Relaxed structures from a DFT study of SiOC(CF3)(CHC(CF3)(O)) adsorbed on Ir(111)

They can include metastable forms and reference structures, such as a clean host or a free molecule. Learned potentials proposed many of the starting structures, and made any amorphous part.

A slab (C5F6HIr150O2Si), relaxed in rev-vdW-DF2 with the first 100 atoms held:
165
Lattice="13.643 0 0 -6.8215 11.8152 0 0 0 30" pbc="T T F"
Ir 1.364 0.788 6
Ir 4.093 0.788 6
Ir 6.821 0.788 6
Ir 9.55 0.788 6
Ir 12.279 0.788 6
Ir 0 3.151 6
Ir 2.729 3.151 6
Ir 5.457 3.151 6
Ir 8.186 3.151 6
Ir 10.914 3.151 6
Ir -1.364 5.514 6
Ir 1.364 5.514 6
Ir 4.093 5.514 6
Ir 6.822 5.514 6
Ir 9.55 5.514 6
Ir -2.729 7.877 6
Ir 0 7.877 6
Ir 2.729 7.877 6
Ir 5.457 7.877 6
Ir 8.186 7.877 6
Ir -4.093 10.24 6
Ir -1.364 10.24 6
Ir 1.364 10.24 6
Ir 4.093 10.24 6
Ir 6.822 10.24 6
Ir 0 0 8.228
Ir 2.729 0 8.228
Ir 5.457 0 8.228
Ir 8.186 0 8.228
Ir 10.914 0 8.228
Ir -1.364 2.363 8.228
Ir 1.364 2.363 8.228
Ir 4.093 2.363 8.228
Ir 6.822 2.363 8.228
Ir 9.55 2.363 8.228
Ir -2.729 4.726 8.228
Ir 0 4.726 8.228
Ir 2.729 4.726 8.228
Ir 5.457 4.726 8.228
Ir 8.186 4.726 8.228
Ir -4.093 7.089 8.228
Ir -1.364 7.089 8.228
Ir 1.364 7.089 8.228
Ir 4.093 7.089 8.228
Ir 6.821 7.089 8.228
Ir -5.457 9.452 8.228
Ir -2.729 9.452 8.228
Ir 0 9.452 8.228
Ir 2.729 9.452 8.228
Ir 5.457 9.452 8.228
Ir 0 1.575 10.456
Ir 2.729 1.575 10.456
Ir 5.457 1.575 10.456
Ir 8.186 1.575 10.456
Ir 10.914 1.575 10.456
Ir -1.364 3.938 10.456
Ir 1.364 3.938 10.456
Ir 4.093 3.938 10.456
Ir 6.822 3.938 10.456
Ir 9.55 3.938 10.456
Ir -2.729 6.301 10.456
Ir 0 6.301 10.456
Ir 2.729 6.301 10.456
Ir 5.457 6.301 10.456
Ir 8.186 6.301 10.456
Ir -4.093 8.665 10.456
Ir -1.364 8.665 10.456
Ir 1.364 8.665 10.456
Ir 4.093 8.665 10.456
Ir 6.821 8.665 10.456
Ir -5.457 11.027 10.456
Ir -2.729 11.027 10.456
Ir 0 11.027 10.456
Ir 2.729 11.027 10.456
Ir 5.457 11.027 10.456
Ir 1.364 0.788 12.684
Ir 4.093 0.788 12.684
Ir 6.821 0.788 12.684
Ir 9.55 0.788 12.684
Ir 12.279 0.788 12.684
Ir 0 3.151 12.684
Ir 2.729 3.151 12.684
Ir 5.457 3.151 12.684
Ir 8.186 3.151 12.684
Ir 10.914 3.151 12.684
Ir -1.364 5.514 12.684
Ir 1.364 5.514 12.684
Ir 4.093 5.514 12.684
Ir 6.822 5.514 12.684
Ir 9.55 5.514 12.684
Ir -2.729 7.877 12.684
Ir 0 7.877 12.684
Ir 2.729 7.877 12.684
Ir 5.457 7.877 12.684
Ir 8.186 7.877 12.684
Ir -4.093 10.24 12.684
Ir -1.364 10.24 12.684
Ir 1.364 10.24 12.684
Ir 4.093 10.24 12.684
Ir 6.822 10.24 12.684
Ir 2.732 0.004 14.892
Ir 5.462 0.009 14.916
Ir 10.906 0 14.899
Ir 13.641 -0.001 14.892
Ir 4.122 2.346 14.94
Ir 6.826 2.348 14.925
Ir 1.371 2.363 14.897
Ir 9.532 2.355 14.918
Ir 12.276 2.364 14.897
Ir -2.725 4.743 14.87
Ir 0.006 4.723 14.894
Ir 2.73 4.72 14.9
Ir 5.445 4.74 14.862
Ir 8.184 4.718 14.91
Ir -1.365 7.088 14.894
Ir 1.365 7.093 14.893
Ir 4.095 7.089 14.898
Ir 6.832 7.073 14.917
Ir 9.539 7.069 14.913
Ir 5.459 9.448 14.902
Ir 8.185 9.447 14.897
Ir -2.727 9.45 14.903
Ir 0.003 9.473 14.932
Ir 2.726 9.463 14.905
Ir 8.157 0.015 14.96
Ir 0.013 1.569 17.082
Ir 2.702 1.57 17.079
Ir 10.938 1.553 17.083
Ir -1.335 3.948 17.076
Ir 1.363 3.935 17.081
Ir 6.699 3.929 17.055
Ir 9.691 3.897 17.077
Ir 4.078 3.953 17.083
Ir -2.694 6.317 17.077
Ir 0.008 6.299 17.08
Ir 2.721 6.297 17.087
Ir 5.422 6.323 17.074
Ir -1.368 8.643 17.073
Ir 1.381 8.643 17.08
Ir -4.098 8.66 17.087
Ir 4.084 8.672 17.087
Ir 6.819 8.664 17.086
Ir -5.476 11.03 17.079
Ir -2.787 11.001 17.055
Ir -0.01 11.002 17.142
Ir 2.752 11.023 17.086
Ir 5.461 11.019 17.085
Ir 8.183 6.346 17.203
Ir 8.227 1.635 17.255
Ir 5.448 1.554 17.383
Si 8.201 4.503 18.732
O -0.432 11.164 19.131
C 5.717 0.487 19.339
C 6.348 1.777 19.377
C 7.841 1.997 19.354
H 5.803 2.556 19.918
O 8.061 3.338 19.905
F -3.047 11.026 19.943
F 2.006 11.659 19.994
C 4.52 0.29 20.285
C 8.701 1.145 20.328
F 3.703 1.365 20.333
F 9.952 1.652 20.404
F 4.987 0.073 21.535
F 8.161 1.183 21.573

A slab (C5F6HIr150O2Si), relaxed in rev-vdW-DF2 with the first 100 atoms held:
165
Lattice="13.643 0 0 -6.8215 11.8152 0 0 0 30" pbc="T T F"
Ir 1.364 0.788 6
Ir 4.093 0.788 6
Ir 6.821 0.788 6
Ir 9.55 0.788 6
Ir 12.279 0.788 6
Ir 0 3.151 6
Ir 2.729 3.151 6
Ir 5.457 3.151 6
Ir 8.186 3.151 6
Ir 10.914 3.151 6
Ir -1.364 5.514 6
Ir 1.364 5.514 6
Ir 4.093 5.514 6
Ir 6.822 5.514 6
Ir 9.55 5.514 6
Ir -2.729 7.877 6
Ir 0 7.877 6
Ir 2.729 7.877 6
Ir 5.457 7.877 6
Ir 8.186 7.877 6
Ir -4.093 10.24 6
Ir -1.364 10.24 6
Ir 1.364 10.24 6
Ir 4.093 10.24 6
Ir 6.822 10.24 6
Ir 0 0 8.228
Ir 2.729 0 8.228
Ir 5.457 0 8.228
Ir 8.186 0 8.228
Ir 10.914 0 8.228
Ir -1.364 2.363 8.228
Ir 1.364 2.363 8.228
Ir 4.093 2.363 8.228
Ir 6.822 2.363 8.228
Ir 9.55 2.363 8.228
Ir -2.729 4.726 8.228
Ir 0 4.726 8.228
Ir 2.729 4.726 8.228
Ir 5.457 4.726 8.228
Ir 8.186 4.726 8.228
Ir -4.093 7.089 8.228
Ir -1.364 7.089 8.228
Ir 1.364 7.089 8.228
Ir 4.093 7.089 8.228
Ir 6.821 7.089 8.228
Ir -5.457 9.452 8.228
Ir -2.729 9.452 8.228
Ir 0 9.452 8.228
Ir 2.729 9.452 8.228
Ir 5.457 9.452 8.228
Ir 0 1.575 10.456
Ir 2.729 1.575 10.456
Ir 5.457 1.575 10.456
Ir 8.186 1.575 10.456
Ir 10.914 1.575 10.456
Ir -1.364 3.938 10.456
Ir 1.364 3.938 10.456
Ir 4.093 3.938 10.456
Ir 6.822 3.938 10.456
Ir 9.55 3.938 10.456
Ir -2.729 6.301 10.456
Ir 0 6.301 10.456
Ir 2.729 6.301 10.456
Ir 5.457 6.301 10.456
Ir 8.186 6.301 10.456
Ir -4.093 8.665 10.456
Ir -1.364 8.665 10.456
Ir 1.364 8.665 10.456
Ir 4.093 8.665 10.456
Ir 6.821 8.665 10.456
Ir -5.457 11.027 10.456
Ir -2.729 11.027 10.456
Ir 0 11.027 10.456
Ir 2.729 11.027 10.456
Ir 5.457 11.027 10.456
Ir 1.364 0.788 12.684
Ir 4.093 0.788 12.684
Ir 6.821 0.788 12.684
Ir 9.55 0.788 12.684
Ir 12.279 0.788 12.684
Ir 0 3.151 12.684
Ir 2.729 3.151 12.684
Ir 5.457 3.151 12.684
Ir 8.186 3.151 12.684
Ir 10.914 3.151 12.684
Ir -1.364 5.514 12.684
Ir 1.364 5.514 12.684
Ir 4.093 5.514 12.684
Ir 6.822 5.514 12.684
Ir 9.55 5.514 12.684
Ir -2.729 7.877 12.684
Ir 0 7.877 12.684
Ir 2.729 7.877 12.684
Ir 5.457 7.877 12.684
Ir 8.186 7.877 12.684
Ir -4.093 10.24 12.684
Ir -1.364 10.24 12.684
Ir 1.364 10.24 12.684
Ir 4.093 10.24 12.684
Ir 6.822 10.24 12.684
Ir 1.37 2.363 14.892
Ir 4.1 2.364 14.902
Ir 6.824 2.358 14.898
Ir 9.55 2.36 14.903
Ir 12.28 2.357 14.896
Ir -2.728 4.726 14.903
Ir 0 4.726 14.904
Ir 2.733 4.728 14.903
Ir 5.456 4.729 14.905
Ir 8.187 4.726 14.898
Ir -4.089 7.091 14.899
Ir -1.356 7.097 14.907
Ir 1.357 7.072 14.872
Ir 4.09 7.104 14.914
Ir 6.819 7.091 14.896
Ir 5.444 9.442 14.916
Ir 8.186 9.45 14.909
Ir -2.714 9.454 14.902
Ir 0.003 9.454 14.916
Ir 2.731 9.454 14.905
Ir -4.083 11.813 14.901
Ir -1.36 11.807 14.895
Ir 4.075 11.798 14.939
Ir 6.819 11.812 14.899
Ir 1.38 11.794 14.95
Ir 0.013 1.585 17.08
Ir 2.725 1.586 17.083
Ir 5.45 1.589 17.085
Ir 8.186 1.616 17.093
Ir 10.922 1.607 17.084
Ir -1.368 3.931 17.086
Ir 1.37 3.934 17.085
Ir 4.095 3.94 17.087
Ir 9.551 3.944 17.089
Ir 6.82 3.953 17.088
Ir -2.736 6.291 17.09
Ir 0.001 6.263 17.077
Ir 2.73 6.291 17.082
Ir 5.466 6.306 17.082
Ir 8.182 6.301 17.081
Ir 1.406 8.59 17.061
Ir -4.098 8.667 17.089
Ir 6.836 8.652 17.083
Ir -5.448 11.034 17.081
Ir -2.749 11.044 17.08
Ir 5.502 11.049 17.065
Ir -1.434 8.624 17.172
Ir 2.764 11.032 17.172
Ir -0.012 11.126 17.153
Ir 4.099 8.685 17.264
Si 0.081 9.466 18.772
O 2.929 10.565 19.134
C 3.617 9.372 19.289
F 5.571 10.758 19.712
C 2.884 8.275 19.993
H 3.504 7.411 20.241
F 5.73 8.633 20.233
C 4.87 9.675 20.162
O 0.638 9.189 20.315
C 1.625 8.241 20.473
F 0.054 6.476 20.552
C 1.097 7.04 21.23
F 2.032 6.084 21.403
F 4.496 9.978 21.425
F 0.629 7.396 22.446

A slab (C5F6HIr150O2Si), relaxed in rev-vdW-DF2 with the first 100 atoms held:
165
Lattice="13.643 0 0 -6.8215 11.8152 0 0 0 30" pbc="T T F"
Ir 1.364 0.788 6
Ir 4.093 0.788 6
Ir 6.821 0.788 6
Ir 9.55 0.788 6
Ir 12.279 0.788 6
Ir 0 3.151 6
Ir 2.729 3.151 6
Ir 5.457 3.151 6
Ir 8.186 3.151 6
Ir 10.914 3.151 6
Ir -1.364 5.514 6
Ir 1.364 5.514 6
Ir 4.093 5.514 6
Ir 6.822 5.514 6
Ir 9.55 5.514 6
Ir -2.729 7.877 6
Ir 0 7.877 6
Ir 2.729 7.877 6
Ir 5.457 7.877 6
Ir 8.186 7.877 6
Ir -4.093 10.24 6
Ir -1.364 10.24 6
Ir 1.364 10.24 6
Ir 4.093 10.24 6
Ir 6.822 10.24 6
Ir 0 0 8.228
Ir 2.729 0 8.228
Ir 5.457 0 8.228
Ir 8.186 0 8.228
Ir 10.914 0 8.228
Ir -1.364 2.363 8.228
Ir 1.364 2.363 8.228
Ir 4.093 2.363 8.228
Ir 6.822 2.363 8.228
Ir 9.55 2.363 8.228
Ir -2.729 4.726 8.228
Ir 0 4.726 8.228
Ir 2.729 4.726 8.228
Ir 5.457 4.726 8.228
Ir 8.186 4.726 8.228
Ir -4.093 7.089 8.228
Ir -1.364 7.089 8.228
Ir 1.364 7.089 8.228
Ir 4.093 7.089 8.228
Ir 6.821 7.089 8.228
Ir -5.457 9.452 8.228
Ir -2.729 9.452 8.228
Ir 0 9.452 8.228
Ir 2.729 9.452 8.228
Ir 5.457 9.452 8.228
Ir 0 1.575 10.456
Ir 2.729 1.575 10.456
Ir 5.457 1.575 10.456
Ir 8.186 1.575 10.456
Ir 10.914 1.575 10.456
Ir -1.364 3.938 10.456
Ir 1.364 3.938 10.456
Ir 4.093 3.938 10.456
Ir 6.822 3.938 10.456
Ir 9.55 3.938 10.456
Ir -2.729 6.301 10.456
Ir 0 6.301 10.456
Ir 2.729 6.301 10.456
Ir 5.457 6.301 10.456
Ir 8.186 6.301 10.456
Ir -4.093 8.665 10.456
Ir -1.364 8.665 10.456
Ir 1.364 8.665 10.456
Ir 4.093 8.665 10.456
Ir 6.821 8.665 10.456
Ir -5.457 11.027 10.456
Ir -2.729 11.027 10.456
Ir 0 11.027 10.456
Ir 2.729 11.027 10.456
Ir 5.457 11.027 10.456
Ir 1.364 0.788 12.684
Ir 4.093 0.788 12.684
Ir 6.821 0.788 12.684
Ir 9.55 0.788 12.684
Ir 12.279 0.788 12.684
Ir 0 3.151 12.684
Ir 2.729 3.151 12.684
Ir 5.457 3.151 12.684
Ir 8.186 3.151 12.684
Ir 10.914 3.151 12.684
Ir -1.364 5.514 12.684
Ir 1.364 5.514 12.684
Ir 4.093 5.514 12.684
Ir 6.822 5.514 12.684
Ir 9.55 5.514 12.684
Ir -2.729 7.877 12.684
Ir 0 7.877 12.684
Ir 2.729 7.877 12.684
Ir 5.457 7.877 12.684
Ir 8.186 7.877 12.684
Ir -4.093 10.24 12.684
Ir -1.364 10.24 12.684
Ir 1.364 10.24 12.684
Ir 4.093 10.24 12.684
Ir 6.822 10.24 12.684
Ir 2.73 0.004 14.898
Ir 5.459 0.001 14.892
Ir -1.361 2.358 14.899
Ir 1.367 2.363 14.902
Ir 4.099 2.37 14.904
Ir 6.822 2.369 14.9
Ir 9.555 2.358 14.902
Ir 0.005 4.725 14.896
Ir 2.738 4.728 14.905
Ir 8.178 4.72 14.889
Ir 10.913 4.723 14.895
Ir 5.462 4.75 14.934
Ir -1.364 7.089 14.896
Ir 1.374 7.09 14.901
Ir 4.125 7.07 14.922
Ir 6.818 7.084 14.912
Ir 9.543 7.083 14.908
Ir -2.749 9.439 14.941
Ir -5.457 9.466 14.882
Ir -0.003 9.45 14.894
Ir 2.728 9.467 14.871
Ir 1.37 11.813 14.899
Ir 4.109 11.799 14.915
Ir 6.813 11.801 14.917
Ir 5.48 9.429 14.953
Ir 0.001 1.591 17.092
Ir 2.743 1.595 17.09
Ir 5.462 1.571 17.086
Ir 8.179 1.582 17.083
Ir 10.915 1.582 17.089
Ir -1.361 3.942 17.081
Ir 1.358 3.933 17.084
Ir 4.082 3.942 17.096
Ir 6.824 3.907 17.07
Ir 9.562 3.922 17.072
Ir -2.689 6.288 17.066
Ir 0.002 6.299 17.082
Ir 2.711 6.272 17.092
Ir 8.233 6.253 17.116
Ir 3.953 8.611 17.061
Ir -4.072 8.7 17.111
Ir -1.358 8.661 17.082
Ir 1.336 8.676 17.077
Ir 6.916 8.667 17.135
Ir -2.713 11.05 17.086
Ir -0.005 11.028 17.081
Ir 2.696 11.046 17.075
Ir -5.416 11.084 17.074
Ir 5.456 11.099 17.2
Ir 5.448 6.326 17.466
Si 5.288 9.351 18.758
O 8.019 8.261 18.954
C 7.974 6.871 19.102
C 6.634 6.226 19.312
C 5.396 6.898 19.601
H 6.713 5.195 19.669
F -3.426 6.927 19.982
O 5.393 8.247 20.008
C 8.974 6.442 20.188
F 3.112 6.601 20.247
F 4.391 4.822 20.253
F 9.062 5.093 20.28
C 4.37 6.159 20.465
F 8.559 6.902 21.395
F 4.649 6.359 21.774

A slab (C5F6HIr150O2Si), relaxed in rev-vdW-DF2 with the first 100 atoms held:
165
Lattice="13.643 0 0 -6.8215 11.8152 0 0 0 30" pbc="T T F"
Ir 1.364 0.788 6
Ir 4.093 0.788 6
Ir 6.821 0.788 6
Ir 9.55 0.788 6
Ir 12.279 0.788 6
Ir 0 3.151 6
Ir 2.729 3.151 6
Ir 5.457 3.151 6
Ir 8.186 3.151 6
Ir 10.914 3.151 6
Ir -1.364 5.514 6
Ir 1.364 5.514 6
Ir 4.093 5.514 6
Ir 6.822 5.514 6
Ir 9.55 5.514 6
Ir -2.729 7.877 6
Ir 0 7.877 6
Ir 2.729 7.877 6
Ir 5.457 7.877 6
Ir 8.186 7.877 6
Ir -4.093 10.24 6
Ir -1.364 10.24 6
Ir 1.364 10.24 6
Ir 4.093 10.24 6
Ir 6.822 10.24 6
Ir 0 0 8.228
Ir 2.729 0 8.228
Ir 5.457 0 8.228
Ir 8.186 0 8.228
Ir 10.914 0 8.228
Ir -1.364 2.363 8.228
Ir 1.364 2.363 8.228
Ir 4.093 2.363 8.228
Ir 6.822 2.363 8.228
Ir 9.55 2.363 8.228
Ir -2.729 4.726 8.228
Ir 0 4.726 8.228
Ir 2.729 4.726 8.228
Ir 5.457 4.726 8.228
Ir 8.186 4.726 8.228
Ir -4.093 7.089 8.228
Ir -1.364 7.089 8.228
Ir 1.364 7.089 8.228
Ir 4.093 7.089 8.228
Ir 6.821 7.089 8.228
Ir -5.457 9.452 8.228
Ir -2.729 9.452 8.228
Ir 0 9.452 8.228
Ir 2.729 9.452 8.228
Ir 5.457 9.452 8.228
Ir 0 1.575 10.456
Ir 2.729 1.575 10.456
Ir 5.457 1.575 10.456
Ir 8.186 1.575 10.456
Ir 10.914 1.575 10.456
Ir -1.364 3.938 10.456
Ir 1.364 3.938 10.456
Ir 4.093 3.938 10.456
Ir 6.822 3.938 10.456
Ir 9.55 3.938 10.456
Ir -2.729 6.301 10.456
Ir 0 6.301 10.456
Ir 2.729 6.301 10.456
Ir 5.457 6.301 10.456
Ir 8.186 6.301 10.456
Ir -4.093 8.665 10.456
Ir -1.364 8.665 10.456
Ir 1.364 8.665 10.456
Ir 4.093 8.665 10.456
Ir 6.821 8.665 10.456
Ir -5.457 11.027 10.456
Ir -2.729 11.027 10.456
Ir 0 11.027 10.456
Ir 2.729 11.027 10.456
Ir 5.457 11.027 10.456
Ir 1.364 0.788 12.684
Ir 4.093 0.788 12.684
Ir 6.821 0.788 12.684
Ir 9.55 0.788 12.684
Ir 12.279 0.788 12.684
Ir 0 3.151 12.684
Ir 2.729 3.151 12.684
Ir 5.457 3.151 12.684
Ir 8.186 3.151 12.684
Ir 10.914 3.151 12.684
Ir -1.364 5.514 12.684
Ir 1.364 5.514 12.684
Ir 4.093 5.514 12.684
Ir 6.822 5.514 12.684
Ir 9.55 5.514 12.684
Ir -2.729 7.877 12.684
Ir 0 7.877 12.684
Ir 2.729 7.877 12.684
Ir 5.457 7.877 12.684
Ir 8.186 7.877 12.684
Ir -4.093 10.24 12.684
Ir -1.364 10.24 12.684
Ir 1.364 10.24 12.684
Ir 4.093 10.24 12.684
Ir 6.822 10.24 12.684
Ir 0.002 0 14.901
Ir 10.917 -0.001 14.901
Ir -1.363 2.372 14.909
Ir 1.366 2.365 14.908
Ir 4.094 2.361 14.902
Ir 6.825 2.361 14.903
Ir 9.553 2.365 14.907
Ir -2.721 4.734 14.911
Ir -0.002 4.736 14.914
Ir 2.728 4.726 14.902
Ir 5.46 4.725 14.901
Ir 8.192 4.727 14.902
Ir -4.094 7.094 14.89
Ir -1.363 7.082 14.917
Ir 1.364 7.092 14.897
Ir 4.093 7.087 14.907
Ir 6.825 7.087 14.907
Ir -5.453 9.449 14.905
Ir -2.724 9.443 14.908
Ir 0 9.441 14.909
Ir 2.728 9.449 14.908
Ir 5.46 9.45 14.901
Ir -4.091 11.812 14.901
Ir -1.361 11.812 14.901
Ir 1.367 11.813 14.902
Ir 0.004 1.569 17.088
Ir 2.734 1.57 17.088
Ir 5.457 1.575 17.085
Ir 8.185 1.57 17.088
Ir 10.912 1.57 17.089
Ir -1.364 3.903 17.092
Ir 1.378 3.923 17.09
Ir 4.101 3.934 17.085
Ir 6.818 3.936 17.086
Ir 9.535 3.923 17.092
Ir 2.739 6.3 17.086
Ir 5.459 6.299 17.09
Ir 8.182 6.3 17.087
Ir -4.104 8.669 17.082
Ir -1.365 8.703 17.103
Ir 1.381 8.672 17.085
Ir 4.101 8.665 17.088
Ir 6.817 8.666 17.088
Ir -5.459 11.028 17.087
Ir -2.73 11.026 17.087
Ir 0.004 11.029 17.09
Ir 2.731 11.031 17.088
Ir 5.46 11.024 17.087
Ir -2.795 6.287 17.165
Ir 0.073 6.288 17.188
Si -1.356 6.406 18.966
O -1.445 7.73 20.106
O -1.527 5.152 20.176
F -3.282 9.792 20.755
F 10.189 3.232 20.928
C -2.276 7.693 21.126
C -2.344 5.294 21.194
C -2.796 6.522 21.663
C -2.609 9.07 21.677
C 10.886 3.971 21.819
F -1.483 9.742 21.991
F -1.673 3.26 22.192
H -3.485 6.566 22.502
F -3.376 8.981 22.785
F 10.109 4.164 22.907
